Relaxed crystal structures

Mg3Pt3SnGe2 (I-4m2), relaxed in r2SCAN:
{"group": "I-4m2", "cell": {"a": 4.336, "c": 18.333}, "sites": [["Sn", "2a", 0, 0, 0], ["Ge", "4e", 0, 0, 0.333], ["Mg", "2b", 0, 0, 0.5], ["Mg", "4e", 0, 0, 0.1709], ["Pt", "2d", 0, 0.5, 0.75], ["Pt", "4f", 0, 0.5, 0.0897]]}

Mg3Pt3Ge2Sb (I-4m2), relaxed in r2SCAN:
{"group": "I-4m2", "cell": {"a": 4.342, "c": 18.327}, "sites": [["Sb", "2a", 0, 0, 0], ["Ge", "4e", 0, 0, 0.3318], ["Mg", "2b", 0, 0, 0.5], ["Mg", "4e", 0, 0, 0.1702], ["Pt", "2d", 0, 0.5, 0.75], ["Pt", "4f", 0, 0.5, 0.0895]]}

Mg3Pt3Ge2Bi (I-4m2), relaxed in r2SCAN:
{"group": "I-4m2", "cell": {"a": 4.383, "c": 18.507}, "sites": [["Bi", "2a", 0, 0, 0], ["Ge", "4e", 0, 0, 0.3315], ["Mg", "2b", 0, 0, 0.5], ["Mg", "4e", 0, 0, 0.173], ["Pt", "2d", 0, 0.5, 0.75], ["Pt", "4f", 0, 0.5, 0.0953]]}

Mg2Pt3AlGe3 (I-4m2), relaxed in r2SCAN:
{"group": "I-4m2", "cell": {"a": 4.257, "c": 17.915}, "sites": [["Al", "2a", 0, 0, 0], ["Mg", "4e", 0, 0, 0.3346], ["Ge", "2b", 0, 0, 0.5], ["Ge", "4e", 0, 0, 0.1652], ["Pt", "2d", 0, 0.5, 0.75], ["Pt", "4f", 0, 0.5, 0.0759]]}

Mg3Pt3Ge2Sb (Imm2), relaxed in r2SCAN:
{"group": "Imm2", "cell": {"a": 4.334, "b": 12.984, "c": 6.138}, "sites": [["Sb", "2a", 0, 0, 0], ["Ge", "4d", 0, 0.333, 0.0033], ["Mg", "2a", 0, 0, 0.495], ["Mg", "4d", 0, 0.3329, 0.5083], ["Pt", "4d", 0, 0.1717, 0.2616], ["Pt", "2b", 0, 0.5, 0.2337]]}
